Relaxed structures: F-43m ScAuSn(110) on I-42d AgAlTe2(101)

3 cells of ScAuSn(110) on 2 of AgAlTe2(101), with [001] along [010]; the film is strained by −0.6% and −1.7% in the plane and +1.1% along its normal. The learned potential PET-MAD placed the film on the substrate, for up to three pairs of terminations. DFT then relaxed up to 6 Å on each side of the interface, with the rest of the substrate held and the rest of the film rigid, and the same atoms of each slab alone.

The interface (16 Ag, 16 Al, 30 Au, 30 Sc, 30 Sn and 32 Te atoms), relaxed in r2SCAN+rVV10:
154
Lattice="6.3378 0 0 0 13.5972 0 0 0 57.6" pbc="T T F"
Te 1.656 1.178 6.79
Te 4.825 7.977 6.79
Te 1.634 5.383 7.748
Te 4.803 12.182 7.748
Al 2.753 3.091 8.042
Al 5.922 9.889 8.042
Al 0.004 0.51 8.666
Al 3.173 7.308 8.666
Te 4.884 2.64 9.396
Te 1.715 9.439 9.396
Ag 0.147 4.862 10.044
Ag 3.316 11.66 10.044
Te 4.602 6.777 10.816
Te 1.433 13.576 10.816
Ag 3.149 2.061 11.495
Ag 6.318 8.859 11.495
Te 1.584 4.203 12.338
Te 4.753 11.002 12.338
Al 3.169 6.212 12.925
Al 0 13.011 12.925
Te 4.882 1.482 13.626
Te 1.713 8.281 13.626
Al 0 3.551 14.327
Al 3.169 10.35 14.327
Te 4.753 5.56 14.914
Te 1.584 12.359 14.914
Ag 3.169 0.89 15.728
Ag 0 7.689 15.728
Te 1.456 2.959 16.429
Te 4.625 9.758 16.429
Ag 3.169 5.028 17.13
Ag 0 11.827 17.13
Te 4.753 0.359 17.945
Te 1.584 7.157 17.945
Al 0 2.368 18.532
Al 3.169 9.166 18.532
Te 4.882 4.436 19.233
Te 1.713 11.235 19.233
Al 0 6.505 19.934
Al 3.169 13.304 19.934
Te 1.584 1.716 20.521
Te 4.753 8.514 20.521
Ag 3.169 3.845 21.336
Ag 0 10.643 21.336
Te 1.456 5.913 22.036
Te 4.625 12.712 22.036
Ag 0 1.184 22.737
Ag 3.169 7.982 22.737
Te 1.628 10.159 23.531
Te 4.755 3.309 23.552
Al 0.056 5.289 24.145
Al 3.154 12.244 24.171
Te 4.867 7.343 24.77
Te 1.588 0.583 25.011
Al 6.183 9.569 25.328
Al 3.106 2.674 25.501
Te 1.711 4.82 26.145
Te 4.633 11.459 26.181
Ag 4.179 6.316 27.223
Te 4.79 1.893 27.446
Ag 0.235 13.079 27.61
Te 0.778 8.718 27.668
Ag 5.984 4.328 28.167
Ag 4.578 8.769 28.658
Sc 0.347 10.902 29.734
Sc 0.273 1.826 29.756
Sn 3.604 6.221 29.844
Sc 0.381 6.526 29.787
Au 1.838 13.178 29.83
Sn 3.314 1.871 29.937
Au 1.806 4.147 29.937
Sn 3.611 11.111 29.86
Au 2.215 8.702 30.042
Au 5.116 1.876 32.116
Sc 3.541 4.169 32.137
Sc 3.552 13.187 32.111
Sn 0.351 4.137 32.204
Au 5.197 6.427 32.153
Sn 0.459 8.704 32.158
Sc 3.662 8.698 32.212
Au 5.204 10.964 32.175
Sn 0.403 13.226 32.169
Sc 0.413 1.89 34.455
Sn 3.603 1.89 34.454
Au 2.006 4.156 34.454
Sc 0.413 6.423 34.455
Sn 3.603 6.422 34.454
Au 2.006 8.689 34.454
Sc 0.413 10.955 34.455
Sn 3.603 10.955 34.454
Au 2.006 13.221 34.454
Au 5.175 1.89 36.761
Sn 0.434 4.156 36.76
Sc 3.582 4.157 36.761
Au 5.175 6.422 36.761
Sn 0.434 8.688 36.76
Sc 3.582 8.689 36.761
Au 5.175 10.955 36.761
Sn 0.434 13.221 36.76
Sc 3.582 13.221 36.761
Sc 0.413 1.89 39.067
Sn 3.603 1.89 39.067
Au 2.006 4.156 39.067
Sc 0.413 6.423 39.067
Sn 3.603 6.422 39.067
Au 2.006 8.689 39.067
Sc 0.413 10.955 39.067
Sn 3.603 10.955 39.067
Au 2.006 13.221 39.067
Au 5.175 1.89 41.373
Sn 0.434 4.156 41.373
Sc 3.582 4.157 41.374
Au 5.175 6.422 41.373
Sn 0.434 8.688 41.373
Sc 3.582 8.689 41.374
Au 5.175 10.955 41.373
Sn 0.434 13.221 41.373
Sc 3.582 13.221 41.374
Sc 0.413 1.89 43.68
Sn 3.603 1.89 43.679
Au 2.006 4.156 43.68
Sc 0.413 6.423 43.68
Sn 3.603 6.422 43.679
Au 2.006 8.689 43.68
Sc 0.413 10.955 43.68
Sn 3.603 10.955 43.679
Au 2.006 13.221 43.68
Au 5.175 1.89 45.986
Sn 0.434 4.156 45.986
Sc 3.582 4.157 45.986
Au 5.175 6.422 45.986
Sn 0.434 8.688 45.986
Sc 3.582 8.689 45.986
Au 5.175 10.955 45.986
Sn 0.434 13.221 45.986
Sc 3.582 13.221 45.986
Sc 0.416 1.891 48.306
Sn 3.581 1.892 48.294
Au 1.969 4.158 48.285
Sc 0.416 6.423 48.306
Sn 3.581 6.424 48.294
Au 1.969 8.69 48.285
Sc 0.416 10.956 48.306
Sn 3.581 10.957 48.294
Au 1.969 13.223 48.285
Au 5.307 1.892 50.55
Sc 3.646 4.16 50.493
Au 5.307 6.424 50.55
Sc 3.646 8.693 50.493
Au 5.307 10.957 50.55
Sc 3.646 13.225 50.493
Sn 0.573 4.158 50.841
Sn 0.573 8.69 50.841
Sn 0.573 13.223 50.841

The strained slab of F-43m ScAuSn(110) alone (30 Au, 30 Sc and 30 Sn atoms), relaxed in r2SCAN+rVV10:
90
Lattice="6.3378 0 0 0 13.5972 0 0 0 34.56" pbc="T T F"
Sn 3.763 1.886 6.663
Sn 3.763 6.418 6.663
Sn 3.763 10.95 6.663
Sc 0.482 1.885 7.018
Au 2.122 4.152 7.018
Sc 0.482 6.418 7.018
Au 2.122 8.684 7.018
Sc 0.482 10.95 7.018
Au 2.122 13.217 7.018
Au 5.154 1.885 9.224
Sn 0.392 4.151 9.207
Sc 3.566 4.151 9.213
Au 5.154 6.417 9.224
Sn 0.392 8.683 9.207
Sc 3.566 8.683 9.213
Au 5.154 10.95 9.224
Sn 0.392 13.216 9.207
Sc 3.566 13.216 9.213
Sc 0.382 1.885 11.515
Sn 3.571 1.884 11.514
Au 1.974 4.151 11.514
Sc 0.382 6.417 11.515
Sn 3.571 6.417 11.514
Au 1.974 8.683 11.514
Sc 0.382 10.95 11.515
Sn 3.571 10.949 11.514
Au 1.974 13.216 11.514
Au 5.143 1.885 13.821
Sn 0.402 4.151 13.82
Sc 3.55 4.151 13.821
Au 5.143 6.417 13.821
Sn 0.402 8.683 13.82
Sc 3.55 8.683 13.821
Au 5.143 10.949 13.821
Sn 0.402 13.215 13.82
Sc 3.55 13.216 13.821
Sc 0.382 1.885 16.127
Sn 3.571 1.884 16.127
Au 1.974 4.151 16.127
Sc 0.382 6.417 16.127
Sn 3.571 6.417 16.127
Au 1.974 8.683 16.127
Sc 0.382 10.95 16.127
Sn 3.571 10.949 16.127
Au 1.974 13.216 16.127
Au 5.143 1.885 18.433
Sn 0.402 4.151 18.433
Sc 3.55 4.151 18.434
Au 5.143 6.417 18.433
Sn 0.402 8.683 18.433
Sc 3.55 8.683 18.434
Au 5.143 10.949 18.433
Sn 0.402 13.215 18.433
Sc 3.55 13.216 18.434
Sc 0.382 1.885 20.74
Sn 3.571 1.884 20.739
Au 1.974 4.151 20.739
Sc 0.382 6.417 20.74
Sn 3.571 6.417 20.739
Au 1.974 8.683 20.739
Sc 0.382 10.95 20.74
Sn 3.571 10.949 20.739
Au 1.974 13.216 20.739
Au 5.143 1.885 23.046
Sn 0.402 4.151 23.046
Sc 3.55 4.151 23.046
Au 5.143 6.417 23.046
Sn 0.402 8.683 23.046
Sc 3.55 8.683 23.046
Au 5.143 10.949 23.046
Sn 0.402 13.215 23.046
Sc 3.55 13.216 23.046
Au 1.937 4.152 25.345
Au 1.937 8.685 25.345
Au 1.937 13.217 25.345
Sc 0.384 1.886 25.366
Sn 3.55 1.886 25.354
Sc 0.384 6.418 25.366
Sn 3.55 6.419 25.354
Sc 0.384 10.95 25.366
Sn 3.55 10.951 25.354
Au 5.275 1.887 27.61
Sc 3.614 4.155 27.553
Au 5.275 6.419 27.61
Sc 3.614 8.687 27.553
Au 5.275 10.951 27.61
Sc 3.614 13.22 27.553
Sn 0.542 4.152 27.901
Sn 0.542 8.685 27.901
Sn 0.542 13.217 27.901

The interface (16 Ag, 16 Al, 30 Au, 30 Sc, 30 Sn and 32 Te atoms), relaxed in r2SCAN+rVV10:
154
Lattice="6.3378 0 0 0 13.5972 0 0 0 57.6" pbc="T T F"
Te 4.115 3.923 6.743
Te 0.946 10.721 6.743
Ag 6.101 2.425 7.561
Ag 2.933 9.223 7.561
Ag 5.958 5.281 8.213
Ag 2.79 12.079 8.213
Te 1.749 1.103 8.673
Te 4.918 7.901 8.673
Al 3.259 3.264 9.09
Al 0.09 10.063 9.09
Te 1.759 5.293 9.913
Te 4.928 12.092 9.913
Al 0.016 0.611 10.592
Al 3.185 7.41 10.592
Te 4.763 2.606 11.163
Te 1.594 9.405 11.163
Ag 0 4.735 11.995
Ag 3.169 11.534 11.995
Te 1.456 0.005 12.695
Te 4.625 6.804 12.695
Ag 3.169 2.074 13.396
Ag 0 8.873 13.396
Te 1.584 4.203 14.211
Te 4.753 11.002 14.211
Al 3.169 6.212 14.798
Al 0 13.011 14.798
Te 4.882 1.482 15.499
Te 1.713 8.281 15.499
Al 0 3.551 16.2
Al 3.169 10.35 16.2
Te 4.753 5.56 16.787
Te 1.584 12.359 16.787
Ag 3.169 0.89 17.602
Ag 0 7.689 17.602
Te 1.456 2.959 18.303
Te 4.625 9.758 18.303
Ag 3.169 5.028 19.003
Ag 0 11.827 19.003
Te 4.753 0.359 19.818
Te 1.584 7.157 19.818
Al 0 2.368 20.405
Al 3.169 9.166 20.405
Te 4.882 4.436 21.106
Te 1.713 11.235 21.106
Al 0 6.505 21.807
Al 3.169 13.304 21.807
Te 1.584 1.716 22.394
Te 4.753 8.514 22.394
Ag 6.125 10.786 23.068
Ag 3.237 3.781 23.234
Te 1.603 5.921 23.8
Te 4.567 12.881 23.996
Ag 3.058 8.181 24.627
Ag 0.344 1.049 24.821
Te 4.972 3.195 25.329
Te 1.337 10.247 25.301
Al 0.14 5.286 25.87
Al 2.964 12.2 25.961
Te 5.019 7.312 26.433
Te 1.801 0.662 27.208
Al 3.708 2.705 27.542
Al 0.25 9.171 27.508
Te 2.03 4.885 27.737
Te 4.101 10.707 27.756
Sn 5.151 2.498 29.847
Sc 2.15 11.468 29.831
Au 0.492 0.265 29.918
Sc 2.122 7.003 29.937
Sn 5.087 7.062 29.867
Au 0.586 9.231 29.919
Sc 1.973 2.569 29.96
Au 0.328 4.801 30.014
Sn 5.44 11.555 30.104
Sn 2.062 0.217 32.202
Sc 5.234 0.278 32.173
Au 3.601 2.5 32.194
Sn 2.012 4.769 32.234
Sc 5.185 4.785 32.221
Sc 5.229 9.227 32.207
Sn 2.052 9.289 32.233
Au 3.635 11.559 32.192
Au 3.598 7.019 32.279
Au 0.447 0.229 34.513
Sc 2.04 2.495 34.514
Sn 5.188 2.495 34.513
Au 0.447 4.761 34.513
Sc 2.04 7.028 34.514
Sn 5.188 7.027 34.513
Au 0.447 9.293 34.513
Sc 2.04 11.56 34.514
Sn 5.188 11.559 34.513
Sn 2.019 0.229 36.819
Sc 5.208 0.229 36.82
Au 3.616 2.495 36.82
Sn 2.019 4.761 36.819
Sc 5.208 4.761 36.82
Au 3.616 7.027 36.82
Sn 2.019 9.293 36.819
Sc 5.208 9.294 36.82
Au 3.616 11.56 36.82
Au 0.447 0.229 39.126
Sc 2.04 2.495 39.127
Sn 5.188 2.495 39.126
Au 0.447 4.761 39.126
Sc 2.04 7.028 39.127
Sn 5.188 7.027 39.126
Au 0.447 9.293 39.126
Sc 2.04 11.56 39.127
Sn 5.188 11.559 39.126
Sn 2.019 0.229 41.432
Sc 5.208 0.229 41.433
Au 3.616 2.495 41.432
Sn 2.019 4.761 41.432
Sc 5.208 4.761 41.433
Au 3.616 7.027 41.432
Sn 2.019 9.293 41.432
Sc 5.208 9.294 41.433
Au 3.616 11.56 41.432
Au 0.447 0.229 43.739
Sc 2.04 2.495 43.739
Sn 5.188 2.495 43.738
Au 0.447 4.761 43.739
Sc 2.04 7.028 43.739
Sn 5.188 7.027 43.738
Au 0.447 9.293 43.739
Sc 2.04 11.56 43.739
Sn 5.188 11.559 43.738
Sn 2.019 0.229 46.045
Sc 5.208 0.229 46.046
Au 3.616 2.495 46.045
Sn 2.019 4.761 46.045
Sc 5.208 4.761 46.046
Au 3.616 7.027 46.045
Sn 2.019 9.293 46.045
Sc 5.208 9.294 46.046
Au 3.616 11.56 46.045
Au 0.484 0.23 48.344
Au 0.484 4.763 48.344
Au 0.484 9.295 48.344
Sc 2.037 2.496 48.365
Sn 5.209 2.497 48.353
Sc 2.037 7.028 48.365
Sn 5.209 7.029 48.353
Sc 2.037 11.561 48.365
Sn 5.209 11.562 48.353
Sc 5.145 0.233 50.552
Au 3.484 2.497 50.609
Sc 5.145 4.765 50.552
Au 3.484 7.029 50.609
Sc 5.145 9.298 50.552
Au 3.484 11.562 50.609
Sn 1.879 0.23 50.901
Sn 1.879 4.763 50.901
Sn 1.879 9.295 50.901
